Relaxed point defects in InGaGeS (I212121)

Each is one defect in a periodic cell, named by the atoms that it adds and removes. Nearby atoms may have rearranged, and its site needn't be the most stable one. Unless it was free, the lattice is the bulk crystal's, which may come from another functional.

One interstitial Ge atom (Ga12Ge13In12S12, charge +4), loosely relaxed in r2SCAN:
49
Lattice="-2.8514 -8.7419 -5.9704 2.8514 -8.7419 5.9704 -11.4055 0 0" pbc="T T T"
Ge -8.702 -7.358 -4.662
S -11.534 -10.19 -4.612
S -5.716 -10.194 -4.63
Ge -2.828 -7.283 -4.566
In -7.297 -5.926 -3.096
In -7.032 -11.814 -3.001
In -9.917 -8.891 -3.003
In -4.215 -8.758 -2.997
In -1.601 -11.693 -2.944
In -12.753 -6.025 -2.922
S -5.87 -7.452 -1.496
S -11.412 -13.174 -1.413
Ge -8.588 -10.404 -1.399
Ge -2.891 -10.186 -1.327
S -11.305 -7.435 -1.282
Ge -2.665 -4.408 -1.318
S -5.642 -13.155 -1.225
Ge -8.355 -4.429 -1.203
Ga -5.117 -5.32 -0.864
Ga -9.954 -17.377 0.002
Ga -4.268 -17.409 0.024
Ga -7.182 -14.547 0.021
Ga -9.962 -11.811 0.017
Ga -4.243 -11.66 0.034
Ga -7.17 -8.958 -0.007
Ga -1.325 -8.924 0.025
Ga -9.984 -5.912 0.011
Ga -7.16 -2.653 0.041
Ga -1.359 -2.696 -0.047
Ga -1.311 -14.545 0.056
Ge -2.952 -5.114 1.08
Ge -5.928 -4.389 1.241
S -2.872 -13.184 1.301
S -8.6 -7.437 1.29
Ge -0.156 -4.419 1.273
Ge 0.045 -10.399 1.431
Ge -5.616 -10.206 1.381
S -8.496 -13.154 1.469
S -2.561 -7.413 1.53
In -7.147 -6.009 2.928
In -1.513 -11.779 3.022
In 1.41 -8.882 2.986
In -4.297 -8.697 2.99
In -6.92 -11.683 3.055
In -1.161 -5.932 3.303
S -8.413 -10.178 4.623
S -2.812 -10.163 4.641
Ge -5.667 -7.254 4.596
Ge 0.262 -7.418 4.759

One interstitial Ge atom (Ga12Ge13In12S12, charge -2), loosely relaxed in r2SCAN:
49
Lattice="-2.8514 -8.7419 -5.9704 2.8514 -8.7419 5.9704 -11.4055 0 0" pbc="T T T"
Ga -13.057 -8.659 -5.821
S -5.642 -10.177 -4.686
Ge -8.455 -7.352 -4.67
S -11.505 -10.138 -4.642
Ge -3 -7.215 -4.447
In -1.549 -11.732 -3.069
In -7.116 -11.648 -3.05
In -9.868 -8.808 -3.089
In -7.237 -5.767 -3.049
In -4.351 -8.701 -2.883
In -1.497 -5.812 -2.91
S -11.294 -7.313 -1.485
S -11.405 -13.119 -1.365
Ge -8.482 -10.218 -1.427
Ge -2.867 -10.242 -1.432
Ge -8.586 -4.293 -1.413
Ge -2.917 -4.265 -1.401
S -5.836 -7.208 -1.339
S -5.744 -12.965 -1.16
Ga -1.047 -9.113 -0.308
Ga -9.688 -11.899 -0.105
Ga -9.968 -5.786 -0.068
Ga -4.347 -5.705 -0.064
Ga -7.074 -14.693 -0.018
Ga -1.428 -14.58 0.004
Ga -7.159 -8.743 0.006
Ga -1.4 -2.944 -0.025
Ga -7.186 -2.841 -0.02
Ga -4.293 -11.514 0.089
Ge 0.361 -10.458 1.158
S -2.858 -13.046 1.328
S -8.55 -7.223 1.275
Ge -0.04 -4.461 1.312
Ge -5.775 -4.261 1.317
S -8.455 -13.286 1.367
Ge -5.767 -10.131 1.432
S -1.674 -8.238 1.637
Ge -3.486 -6.849 1.841
In -1.287 -11.536 2.825
In 1.235 -8.661 2.822
In -7.179 -11.596 2.98
In -7.033 -5.813 2.973
In -1.568 -5.663 3.046
In -4.567 -8.734 3.215
Ge 0 -7.142 4.514
S -2.845 -10.175 4.602
S -8.629 -10.127 4.66
Ge -5.912 -7.272 4.798
Ga -1.322 -8.697 5.862

One interstitial Ge atom (Ga12Ge13In12S12, charge -4), loosely relaxed in r2SCAN:
49
Lattice="-2.8514 -8.7419 -5.9704 2.8514 -8.7419 5.9704 -11.4055 0 0" pbc="T T T"
S -5.642 -10.163 -4.728
S -11.656 -10.045 -4.666
Ge -8.504 -7.473 -4.568
Ge -3.051 -7.259 -4.442
In -7.204 -11.689 -3.226
In -1.494 -11.835 -3.072
In -7.105 -5.881 -3.075
In -9.842 -9.02 -3.012
In -4.293 -8.789 -2.802
In -1.584 -5.926 -2.783
Ge -8.617 -4.323 -1.689
S -11.256 -7.381 -1.501
Ge -2.85 -10.433 -1.389
Ge -8.432 -10.408 -1.346
S -5.763 -7.236 -1.279
S -11.424 -13.113 -1.217
Ge -2.961 -4.375 -1.238
S -5.568 -13.166 -0.693
Ga -7.542 -2.644 -0.292
Ga -1.154 -9.148 -0.185
Ga -9.847 -5.824 -0.22
Ga -7.142 -8.759 -0.062
Ga -1.386 -2.993 0.008
Ga -10.233 -17.328 0.068
Ga -1.463 -14.541 0.071
Ga -9.826 -11.833 0.06
Ga -7.093 -14.677 0.159
Ga -4.318 -11.557 0.264
Ga -4.49 -5.386 0.336
S -2.329 -7.78 1.139
S -8.476 -7.225 1.198
Ge 0.124 -4.515 1.187
Ge -6.225 -3.865 1.171
Ge 0.29 -10.303 1.355
S -8.611 -13.28 1.497
S -2.737 -13.037 1.477
Ge -5.662 -9.919 1.471
In -1.373 -5.954 2.711
Ge -3.881 -5.512 2.709
In -7.186 -11.528 2.831
In -9.955 -8.605 2.93
In -4.2 -8.331 2.908
In -1.242 -11.561 3.024
In -6.856 -5.635 2.99
S -2.867 -10.075 4.486
Ge 0.03 -7.145 4.524
S -8.613 -10.166 4.66
Ge -5.784 -7.289 4.734
Ga -1.349 -8.683 5.849

One interstitial Ge atom (Ga12Ge13In12S12, charge +3, atomic moments summing to 0.6 μB), loosely relaxed in r2SCAN:
49
Lattice="-2.8514 -8.7419 -5.9704 2.8514 -8.7419 5.9704 -11.4055 0 0" pbc="T T T"
Ga -7.121 -8.712 -5.941
S -11.497 -10.208 -4.613
S -5.708 -10.218 -4.624
Ge -8.647 -7.353 -4.645
Ge -2.831 -7.303 -4.583
In -7.271 -5.881 -3.091
In -1.569 -11.676 -2.951
In -9.923 -8.855 -3.001
In -4.208 -8.766 -2.992
In -7.083 -11.734 -2.936
In -12.779 -6.006 -2.947
S -5.86 -7.417 -1.475
S -11.402 -13.165 -1.396
Ge -8.589 -10.32 -1.356
Ge -2.726 -4.419 -1.363
S -5.657 -13.168 -1.263
Ge -2.884 -10.197 -1.32
S -11.335 -7.396 -1.291
Ge -8.463 -4.402 -1.309
Ga -5.04 -5.365 -0.725
Ga -9.958 -17.428 0.001
Ga -7.156 -14.605 -0.004
Ga -1.326 -14.561 0.047
Ga -9.952 -11.797 0.01
Ga -4.273 -11.66 0.023
Ga -7.174 -8.886 0.021
Ga -1.321 -8.913 0.018
Ga -9.968 -5.879 -0.015
Ga -7.185 -2.79 0.018
Ga -1.366 -2.785 -0.03
Ge -2.957 -5.109 1.106
S -2.852 -13.16 1.309
S -8.585 -7.376 1.308
Ge -0.071 -4.424 1.305
S -8.521 -13.184 1.4
Ge 0.079 -10.36 1.401
Ge -5.664 -10.217 1.375
Ge -5.841 -4.34 1.362
S -2.575 -7.452 1.518
In -7.008 -11.702 2.995
In -1.472 -11.713 2.998
In 1.418 -8.85 2.99
In -4.293 -8.757 2.987
In -7.113 -5.978 2.951
In -1.146 -5.936 3.243
S -8.456 -10.209 4.628
Ge -5.672 -7.306 4.59
S -2.826 -10.203 4.655
Ge 0.221 -7.419 4.755

One interstitial Ge atom (Ga12Ge13In12S12, charge +1, atomic moments summing to 0.6 μB), relaxed in r2SCAN:
49
Lattice="-2.8514 -8.7419 -5.9704 2.8514 -8.7419 5.9704 -11.4055 0 0" pbc="T T T"
Ga -7.102 -8.752 -5.93
S -11.424 -10.183 -4.621
S -5.678 -10.247 -4.605
Ge -8.582 -7.344 -4.618
Ge -2.835 -7.317 -4.568
In -7.214 -5.854 -3.069
In -1.439 -11.684 -2.959
In -9.902 -8.804 -2.966
In -4.207 -8.789 -2.964
In -7.158 -11.665 -2.901
In -1.412 -5.969 -2.925
S -11.363 -13.196 -1.35
S -5.845 -7.459 -1.443
Ge -8.552 -4.412 -1.368
S -5.691 -13.152 -1.282
Ge -8.605 -10.274 -1.304
Ge -2.832 -10.243 -1.349
S -11.348 -7.364 -1.28
Ge -2.714 -4.379 -1.341
Ga -5.201 -5.175 -0.913
Ga -9.945 -17.43 0.015
Ga -7.121 -14.64 -0.002
Ga -1.361 -14.627 0.021
Ga -9.953 -11.796 0.033
Ga -4.261 -11.669 0.001
Ga -7.151 -8.873 0.028
Ga -1.322 -8.925 0.019
Ga -9.932 -5.861 0.015
Ga -7.202 -2.89 -0.012
Ga -1.303 -2.889 0.047
Ge -3.232 -5.148 1.05
S -2.818 -13.154 1.279
S -8.554 -7.362 1.345
S -8.529 -13.211 1.372
Ge 0.084 -10.344 1.403
Ge -5.666 -10.24 1.377
Ge 0.074 -4.424 1.386
Ge -5.788 -4.316 1.401
S -2.61 -7.507 1.474
In -7.057 -11.694 2.978
In -1.415 -11.72 2.999
In -4.279 -8.795 2.992
In 1.397 -8.83 3.015
In -7.068 -5.95 2.952
In -1.227 -5.875 3.111
Ge -5.656 -7.322 4.586
S -8.471 -10.199 4.662
S -2.827 -10.231 4.665
Ge 0.095 -7.372 4.685

One interstitial Ge atom (Ga12Ge13In12S12, charge -1, atomic moments summing to 0.6 μB), relaxed in r2SCAN:
49
Lattice="-2.8514 -8.7419 -5.9704 2.8514 -8.7419 5.9704 -11.4055 0 0" pbc="T T T"
Ga -12.974 -8.674 -5.918
S -5.643 -10.188 -4.664
S -11.505 -10.13 -4.656
Ge -8.487 -7.347 -4.662
Ge -2.901 -7.212 -4.523
In -1.517 -11.738 -3.074
In -7.145 -11.648 -3.057
In -9.891 -8.795 -3.061
In -7.252 -5.766 -3.056
In -4.272 -8.695 -2.949
In -1.474 -5.819 -2.91
Ge -2.863 -10.256 -1.46
S -11.393 -13.125 -1.359
Ge -8.505 -10.226 -1.418
S -11.332 -7.332 -1.432
S -5.824 -7.236 -1.396
Ge -8.606 -4.307 -1.414
Ge -2.909 -4.307 -1.384
S -5.749 -12.957 -1.166
Ga -1.128 -9.116 -0.248
Ga -9.737 -11.858 -0.074
Ga -9.988 -5.805 -0.067
Ga -4.487 -5.682 -0.141
Ga -7.078 -14.648 0.002
Ga -1.406 -14.579 0.004
Ga -7.157 -8.752 -0.01
Ga -1.41 -2.96 -0.005
Ga -7.231 -2.845 -0.013
Ga -4.27 -11.519 0.076
Ge 0.302 -10.427 1.211
S -2.854 -13.059 1.322
S -8.552 -7.241 1.27
Ge -0.037 -4.473 1.331
Ge -5.823 -4.244 1.31
S -8.453 -13.23 1.379
Ge -5.712 -10.093 1.409
S -1.917 -8.304 1.711
Ge -3.462 -6.628 1.804
In -1.303 -11.589 2.867
In 1.271 -8.687 2.859
In -7.057 -5.813 2.944
In -7.132 -11.569 2.972
In -1.497 -5.653 3.149
In -4.407 -8.765 3.164
S -2.836 -10.217 4.642
S -8.618 -10.147 4.649
Ge 0.023 -7.193 4.557
Ge -5.811 -7.253 4.698
Ga -1.338 -8.714 5.903

One interstitial Ge atom (Ga12Ge13In12S12, charge -3, atomic moments summing to 0.6 μB), loosely relaxed in r2SCAN:
49
Lattice="-2.8514 -8.7419 -5.9704 2.8514 -8.7419 5.9704 -11.4055 0 0" pbc="T T T"
S -5.651 -10.145 -4.828
Ge -2.935 -7.248 -4.627
S -11.552 -10.026 -4.541
Ge -8.469 -7.345 -4.454
In -7.744 -11.454 -3.81
In -1.459 -11.793 -2.983
In -4.191 -8.85 -3.027
In -1.528 -5.851 -2.971
In -9.914 -8.802 -2.876
In -7.178 -5.807 -2.827
Ge -8.454 -10.439 -1.506
Ge -2.836 -10.341 -1.392
S -5.604 -7.405 -1.375
S -11.416 -7.306 -1.386
Ge -2.828 -4.423 -1.27
S -11.381 -13.032 -1.155
Ge -8.419 -4.218 -1.174
S -5.648 -12.917 -0.917
Ga -7.024 -8.962 -0.18
Ga -4.147 -17.258 -0.069
Ga -9.929 -17.234 -0.066
Ga -1.247 -9.051 -0.108
Ga -9.915 -5.863 -0.06
Ga -1.295 -2.93 -0.052
Ga -1.476 -14.507 0.017
Ga -9.817 -11.688 0.084
Ga -6.921 -14.516 0.184
Ga -4.218 -11.576 0.229
Ga -3.989 -6.03 0.187
Ga -6.992 -2.542 0.269
Ge -6.236 -4.903 0.766
S -8.643 -7.611 0.998
S -2.547 -7.67 1.205
Ge 0.038 -4.462 1.324
Ge 0.139 -10.308 1.438
S -8.481 -13.155 1.468
S -2.814 -13.103 1.487
Ge -5.686 -10.125 1.485
Ge -4.4 -5.261 2.608
In -1.74 -5.547 2.945
In -4.241 -8.637 2.996
In 1.313 -8.611 2.974
In -7.386 -5.986 2.959
In -1.314 -11.688 3.066
In -7.035 -11.624 3.102
Ge -0.079 -6.974 4.438
S -8.55 -10.053 4.602
S -2.744 -10.046 4.603
Ge -5.504 -7.03 4.584

One interstitial Ga atom (Ga13Ge12In12S12, charge +3), loosely relaxed in r2SCAN:
49
Lattice="-2.8514 -8.7419 -5.9704 2.8514 -8.7419 5.9704 -11.4055 0 0" pbc="T T T"
S -11.44 -10.273 -4.666
S -5.718 -10.139 -4.619
Ge -8.583 -7.293 -4.638
Ge -2.871 -7.308 -4.633
In -12.882 -5.758 -3.153
In -9.913 -8.835 -3.086
In -7.184 -11.605 -2.977
In -4.228 -8.72 -2.985
In -7.215 -5.889 -2.988
In -12.778 -11.646 -2.896
Ge -2.935 -10.268 -1.402
S -5.713 -7.284 -1.359
Ge -8.537 -4.339 -1.421
Ge -2.817 -4.279 -1.38
S -11.368 -13.15 -1.338
S -5.752 -13.077 -1.308
Ge -8.575 -10.171 -1.344
S -11.431 -7.289 -1.259
Ga -9.955 -17.456 -0.005
Ga -4.292 -17.458 -0.001
Ga -7.123 -14.584 -0.003
Ga -1.42 -14.578 -0.003
Ga -9.945 -11.675 -0.025
Ga -4.302 -11.677 0.016
Ga -1.426 -8.99 0
Ga -7.124 -8.758 -0.001
Ga -9.838 -5.774 0.016
Ga -4.419 -5.763 -0.036
Ga -1.428 -5.793 -0.001
Ga -7.126 -2.98 -0.001
Ga -1.419 -2.748 -0.002
S -2.879 -13.151 1.331
S -8.498 -13.078 1.301
Ge -5.674 -10.175 1.337
S -2.822 -7.289 1.252
Ge 0.089 -10.269 1.394
S -8.54 -7.286 1.351
Ge -5.712 -4.337 1.417
Ge -0.024 -4.286 1.37
In -1.476 -11.642 2.891
In -7.065 -11.608 2.971
In 1.383 -8.722 2.981
In -7.037 -5.892 2.979
In -4.341 -8.836 3.082
In -1.37 -5.759 3.144
S -8.529 -10.138 4.613
Ge -5.666 -7.29 4.632
Ge 0.028 -7.306 4.628
S -2.814 -10.272 4.661

One interstitial Ga atom (Ga13Ge12In12S12, charge +1), relaxed in r2SCAN:
49
Lattice="-2.8514 -8.7419 -5.9704 2.8514 -8.7419 5.9704 -11.4055 0 0" pbc="T T T"
Ga -12.867 -8.701 -5.931
S -11.437 -10.201 -4.659
S -5.657 -10.16 -4.666
Ge -8.527 -7.287 -4.636
Ge -2.862 -7.215 -4.592
In -9.931 -8.748 -3.052
In -1.502 -11.738 -3.034
In -7.112 -11.507 -2.963
In -4.179 -8.731 -2.984
In -7.159 -5.83 -3.008
In -1.456 -5.806 -2.97
Ge -8.583 -10.151 -1.362
Ge -2.817 -10.247 -1.426
S -11.362 -7.293 -1.406
Ge -8.535 -4.387 -1.381
Ge -2.842 -4.343 -1.366
S -11.394 -13.1 -1.326
S -5.701 -7.288 -1.347
S -5.628 -12.916 -1.173
Ga -1.322 -8.863 -0.146
Ga -4.216 -5.87 -0.06
Ga -4.229 -17.416 -0.034
Ga -1.44 -14.56 -0.007
Ga -7.063 -14.501 0.044
Ga -9.936 -11.643 0.014
Ga -7.125 -8.739 -0.008
Ga -9.99 -5.809 -0.048
Ga -7.146 -2.906 -0.04
Ga -1.409 -2.92 -0.011
Ga -4.218 -11.504 0.103
S -2.808 -7.495 1.128
S -8.536 -13.106 1.347
Ge 0.043 -10.214 1.347
S -8.553 -7.256 1.306
Ge -0.03 -4.419 1.308
S -2.837 -13.079 1.357
Ge -5.761 -10.166 1.4
Ge -5.673 -4.345 1.364
In -7.082 -11.653 3.015
In -1.353 -11.649 2.969
In -4.314 -8.827 3.003
In 1.387 -8.732 2.964
In -7.181 -5.808 2.973
Ga -4.14 -5.801 2.971
In -1.415 -5.842 2.95
S -8.547 -10.169 4.647
S -2.82 -10.185 4.639
Ge -5.695 -7.243 4.618
Ge 0.023 -7.244 4.562

One interstitial In atom (Ga12Ge12In13S12, charge +3), loosely relaxed in r2SCAN:
49
Lattice="-2.8514 -8.7419 -5.9704 2.8514 -8.7419 5.9704 -11.4055 0 0" pbc="T T T"
S -5.679 -10.173 -4.729
S -11.424 -10.219 -4.628
Ge -8.563 -7.269 -4.622
Ge -2.834 -7.283 -4.582
In -9.966 -8.728 -3.052
In -4.202 -8.807 -3.043
In -1.42 -5.9 -2.957
In -7.231 -5.823 -2.987
In -1.475 -11.633 -2.918
In -7.295 -11.559 -2.783
S -5.801 -7.414 -1.45
Ge -2.833 -4.361 -1.424
S -11.41 -13.134 -1.332
Ge -2.873 -10.196 -1.348
Ge -8.772 -10.135 -1.259
S -11.391 -7.303 -1.312
Ge -8.539 -4.368 -1.299
S -5.696 -13.088 -1.234
Ga -4.467 -5.973 -0.221
Ga -1.207 -2.769 -0.239
Ga -9.905 -17.385 0.031
Ga -4.299 -17.421 -0.027
Ga -7.128 -14.542 0.035
Ga -4.24 -11.63 0.04
Ga -7.158 -8.836 0.029
Ga -1.423 -8.796 -0.015
Ga -9.99 -5.869 -0.014
Ga -7.113 -2.855 -0.01
Ga -1.384 -14.546 0.065
Ga -10.046 -11.72 0.068
S -8.525 -7.271 1.323
S -2.854 -7.293 1.281
Ge -5.75 -4.439 1.3
In -2.859 -4.342 1.337
Ge 0.03 -4.303 1.311
S -8.56 -13.11 1.378
S -2.847 -13.121 1.37
Ge -5.676 -10.206 1.362
Ge -0.034 -10.218 1.381
In -9.993 -8.741 2.895
In -7.011 -11.677 2.975
In -1.442 -11.615 3.013
In -4.333 -8.719 2.958
In -7.065 -5.882 3.054
In -1.283 -5.934 3.165
S -8.417 -10.072 4.525
S -2.865 -10.164 4.642
Ge -5.617 -7.267 4.634
Ge 0.175 -7.358 4.68

One interstitial In atom (Ga12Ge12In13S12, charge +1), relaxed in r2SCAN:
49
Lattice="-2.8514 -8.7419 -5.9704 2.8514 -8.7419 5.9704 -11.4055 0 0" pbc="T T T"
Ga -13.002 -8.695 -5.894
Ge -8.455 -7.384 -4.716
S -11.542 -10.199 -4.618
S -5.643 -10.175 -4.636
Ge -2.966 -7.239 -4.536
In -12.782 -5.766 -3.167
In -9.855 -8.845 -3.136
In -1.482 -11.798 -2.984
In -7.143 -11.589 -2.955
In -7.25 -5.86 -3.013
In -4.256 -8.694 -2.88
S -10.746 -6.737 -1.967
Ge -8.384 -4.132 -1.459
Ge -2.975 -10.382 -1.417
Ge -8.531 -10.137 -1.351
S -11.373 -13.117 -1.321
S -5.782 -13.112 -1.27
S -5.734 -7.207 -1.287
Ge -2.779 -4.5 -1.281
Ga -9.892 -11.659 -0.051
In -1.332 -6.653 -0.062
Ga -9.723 -5.581 -0.099
Ga -7.131 -14.716 -0.001
Ga -1.431 -14.545 -0.004
Ga -1.442 -9.224 0.009
Ga -7.129 -8.685 -0.004
Ga -1.427 -2.9 0
Ga -7.107 -2.746 0.008
Ga -4.383 -11.684 0.054
Ga -4.491 -5.644 0.124
S -8.487 -13.094 1.25
S -2.88 -13.121 1.324
Ge -5.743 -10.151 1.348
S -8.525 -7.204 1.282
Ge -0.067 -4.474 1.302
Ge 0.094 -10.38 1.435
Ge -5.841 -4.174 1.456
S -3.403 -6.903 1.854
In -10.006 -8.692 2.88
In -1.363 -11.818 3.004
In -7.131 -11.591 2.957
In -7.014 -5.864 3.014
In -4.415 -8.878 3.145
In -1.502 -5.791 3.122
Ge 0.106 -7.225 4.521
S -8.621 -10.173 4.636
S -2.699 -10.197 4.625
Ge -5.796 -7.387 4.708
Ga -1.244 -8.687 5.887

One interstitial In atom (Ga12Ge12In13S12, charge +2, atomic moments summing to 0.6 μB), relaxed in r2SCAN:
49
Lattice="-2.8514 -8.7419 -5.9704 2.8514 -8.7419 5.9704 -11.4055 0 0" pbc="T T T"
S -5.706 -10.194 -4.69
S -11.402 -10.195 -4.637
Ge -8.573 -7.278 -4.614
Ge -2.831 -7.294 -4.583
In -4.224 -8.812 -3.046
In -9.962 -8.717 -3.012
In -1.432 -5.878 -2.969
In -7.219 -5.82 -3.012
In -1.447 -11.618 -2.943
In -7.395 -11.61 -2.776
S -5.828 -7.422 -1.455
Ge -2.857 -10.189 -1.364
Ge -2.836 -4.361 -1.421
S -11.415 -13.129 -1.32
S -5.691 -13.093 -1.255
S -11.403 -7.284 -1.31
Ge -8.543 -4.374 -1.347
Ge -8.754 -10.127 -1.232
Ga -4.477 -5.948 -0.226
Ga -1.181 -2.807 -0.245
Ga -4.302 -17.458 0.013
Ga -9.896 -17.381 0.018
Ga -7.112 -14.55 0.017
Ga -4.24 -11.623 0.012
Ga -7.154 -8.823 0.039
Ga -1.433 -8.78 -0.006
Ga -9.961 -5.852 -0.03
Ga -7.141 -2.883 -0.023
Ga -1.387 -14.566 0.062
Ga -10.056 -11.699 0.08
S -2.84 -13.116 1.35
S -8.542 -7.283 1.333
S -2.831 -7.288 1.292
Ge -5.783 -4.414 1.33
Ge 0.084 -4.332 1.335
S -8.555 -13.112 1.358
Ge -5.66 -10.198 1.356
Ge -0.047 -10.207 1.396
In -2.857 -4.336 1.364
In -7.01 -11.675 2.95
In -10.005 -8.746 2.929
In -1.443 -11.619 3.018
In -4.314 -8.708 2.956
In -7.092 -5.877 3.038
In -1.186 -5.912 3.137
S -8.389 -10.069 4.52
S -2.877 -10.173 4.65
Ge -5.624 -7.255 4.616
Ge 0.139 -7.382 4.715

S in place of one Ga atom (Ga11Ge12In12S13, charge +3), relaxed in r2SCAN:
48
Lattice="-2.8514 -8.7419 -5.9704 2.8514 -8.7419 5.9704 -11.4055 0 0" pbc="T T T"
S -5.672 -10.226 -4.678
Ge -2.885 -6.852 -4.653
S -11.275 -10.394 -4.584
Ge -8.578 -7.326 -4.61
In -4.086 -8.78 -3.181
In -12.854 -11.679 -3.121
In -9.955 -8.884 -3.054
In -7.113 -11.671 -2.983
In -7.19 -5.908 -2.96
In -12.721 -5.68 -2.834
S -11.44 -13.071 -1.383
Ge -8.529 -10.233 -1.384
Ge -2.776 -10.195 -1.434
S -5.658 -7.445 -1.411
S -11.392 -7.349 -1.376
S -5.581 -13.042 -1.337
Ge -3.069 -4.459 -1.287
Ge -8.535 -4.435 -1.292
Ga -1.604 -14.382 -0.118
Ga -1.467 -3.054 -0.086
S -9.974 -16.635 -0.005
Ga -9.98 -11.6 -0.001
Ga -4.271 -11.506 0.004
Ga -7.146 -8.812 -0.003
Ga -1.405 -8.807 0
Ga -4.279 -6.119 -0.002
Ga -9.981 -5.925 -0.001
Ga -4.282 -0.012 -0.002
Ga -6.946 -14.373 0.115
Ga -7.091 -3.055 0.087
S -2.969 -13.053 1.338
Ge -5.485 -4.459 1.288
Ge -0.022 -4.437 1.289
S -8.515 -13.065 1.38
Ge -5.771 -10.193 1.437
Ge -0.031 -10.237 1.38
S -8.569 -7.353 1.371
S -2.89 -7.44 1.404
In -7.242 -5.687 2.828
In -1.443 -11.676 2.984
In 1.395 -8.885 3.049
In -1.367 -5.903 2.964
In -7.106 -11.671 3.126
In -4.459 -8.771 3.176
S -8.692 -10.393 4.583
Ge 0.018 -7.329 4.607
Ge -5.66 -6.844 4.647
S -2.886 -10.228 4.675

S in place of one Ga atom (Ga11Ge12In12S13, charge +1), relaxed in r2SCAN:
48
Lattice="-2.8514 -8.7419 -5.9704 2.8514 -8.7419 5.9704 -11.4055 0 0" pbc="T T T"
S -5.715 -10.214 -4.672
Ge -2.829 -6.968 -4.676
Ge -8.598 -7.293 -4.608
S -11.218 -10.414 -4.537
In -4.073 -8.798 -3.207
In -12.817 -11.679 -3.064
In -7.147 -11.668 -2.977
In -9.94 -8.826 -3.017
In -7.185 -5.86 -2.975
In -1.417 -5.73 -2.864
S -11.408 -13.089 -1.355
Ge -8.546 -10.216 -1.368
Ge -2.816 -10.207 -1.446
S -5.662 -7.428 -1.436
S -5.623 -13.043 -1.317
S -11.416 -7.311 -1.346
Ge -3.064 -4.465 -1.27
Ge -8.532 -4.404 -1.331
S -9.99 -16.803 -0.101
Ga -1.537 -14.431 -0.082
Ga -1.52 -3.056 -0.058
Ga -4.284 -17.449 -0.002
Ga -9.978 -11.608 0.01
Ga -4.259 -11.524 0.016
Ga -7.113 -8.826 0.006
Ga -1.428 -8.817 -0.025
Ga -4.28 -6.127 -0.004
Ga -9.984 -5.827 0.007
Ga -7.004 -14.369 0.11
Ga -7.064 -3.052 0.068
S -2.908 -13.07 1.338
S -8.536 -7.318 1.349
Ge -5.483 -4.462 1.271
Ge -0.035 -4.394 1.342
S -8.551 -13.062 1.382
Ge -0.024 -10.217 1.365
S -2.875 -7.42 1.412
Ge -5.735 -10.205 1.454
In -7.166 -5.717 2.862
In -1.404 -11.664 2.997
In 1.372 -8.832 3.01
In -1.367 -5.852 2.983
In -7.134 -11.661 3.078
In -4.459 -8.767 3.163
S -8.786 -10.444 4.524
Ge 0.027 -7.305 4.605
S -2.864 -10.208 4.675
Ge -5.642 -6.916 4.662

S in place of one Ga atom (Ga11Ge12In12S13, charge +2, atomic moments summing to 0.6 μB), relaxed in r2SCAN:
48
Lattice="-2.8514 -8.7419 -5.9704 2.8514 -8.7419 5.9704 -11.4055 0 0" pbc="T T T"
S -5.697 -10.219 -4.676
Ge -2.83 -6.909 -4.665
S -11.257 -10.382 -4.57
Ge -8.586 -7.308 -4.599
In -4.082 -8.792 -3.201
In -12.829 -11.675 -3.097
In -7.128 -11.668 -2.975
In -9.947 -8.855 -3.029
In -7.183 -5.874 -2.963
In -1.362 -5.712 -2.835
S -11.427 -13.089 -1.368
Ge -8.543 -10.23 -1.372
Ge -2.79 -10.198 -1.443
S -5.659 -7.443 -1.424
S -11.399 -7.33 -1.354
S -5.6 -13.039 -1.321
Ge -3.068 -4.464 -1.279
Ge -8.531 -4.419 -1.305
S -10.014 -16.703 -0.13
Ga -1.572 -14.424 -0.094
Ga -1.501 -3.06 -0.069
Ga -4.285 -17.465 0
Ga -9.981 -11.615 0.005
Ga -4.261 -11.512 0.009
Ga -7.13 -8.824 0.003
Ga -1.413 -8.813 -0.011
Ga -4.287 -6.123 -0.006
Ga -9.985 -5.87 0.01
Ga -6.963 -14.364 0.126
Ga -7.085 -3.041 0.082
S -2.933 -13.06 1.334
Ge -5.485 -4.456 1.283
Ge -0.035 -4.414 1.322
S -8.533 -13.067 1.386
Ge -5.756 -10.207 1.446
Ge -0.024 -10.232 1.371
S -2.885 -7.431 1.403
S -8.551 -7.335 1.358
In -7.212 -5.706 2.848
In -1.421 -11.672 2.991
In 1.38 -8.859 3.028
In -1.37 -5.878 2.976
In -7.125 -11.672 3.11
In -4.451 -8.775 3.16
S -8.749 -10.427 4.553
Ge 0.019 -7.321 4.601
S -2.874 -10.215 4.678
Ge -5.62 -6.874 4.65

S in place of one In atom (Ga12Ge12In11S13, charge +1), relaxed in r2SCAN:
48
Lattice="-2.8514 -8.7419 -5.9704 2.8514 -8.7419 5.9704 -11.4055 0 0" pbc="T T T"
S -11.519 -10.366 -4.818
S -5.681 -10.249 -4.683
Ge -2.825 -7.307 -4.615
Ge -8.404 -7.447 -4.501
S -9.546 -8.801 -3.108
In -7.118 -11.718 -3.005
In -4.239 -8.763 -3.008
In -1.455 -11.545 -2.947
In -1.431 -5.912 -2.93
In -7.097 -5.843 -2.931
Ge -8.407 -9.975 -1.533
Ge -8.628 -4.441 -1.413
Ge -2.842 -4.383 -1.394
S -11.408 -13.058 -1.35
Ge -2.877 -10.152 -1.313
S -5.62 -7.211 -1.294
S -5.768 -13.178 -1.229
S -11.484 -7.224 -1.14
Ga -9.988 -11.464 -0.145
Ga -7.202 -3.002 -0.066
Ga -1.387 -14.592 0.005
Ga -4.316 -11.621 0.007
Ga -7.031 -8.626 0.024
Ga -10.06 -5.798 0.043
Ga -1.404 -2.989 -0.036
Ga -10.028 -0.11 0.001
Ga -7.206 -14.726 0.138
Ga -1.506 -8.638 0.051
Ga -4.245 -5.723 0.066
S -8.61 -13.067 1.281
S -2.875 -13.137 1.328
Ge -0.068 -10.16 1.318
S -8.554 -7.268 1.338
Ge -5.738 -10.189 1.372
S -2.909 -7.22 1.444
Ge -5.774 -4.356 1.378
Ge 0.023 -4.299 1.434
In -7.125 -11.694 2.94
In -1.359 -11.693 2.939
In 1.369 -8.775 2.95
In -4.373 -8.739 3.034
In -7.085 -5.837 3.038
In -1.408 -5.763 3.027
S -8.605 -10.239 4.572
S -2.851 -10.246 4.61
Ge 0.014 -7.251 4.574
Ge -5.771 -7.335 4.664
Ga -1.343 -8.835 5.867
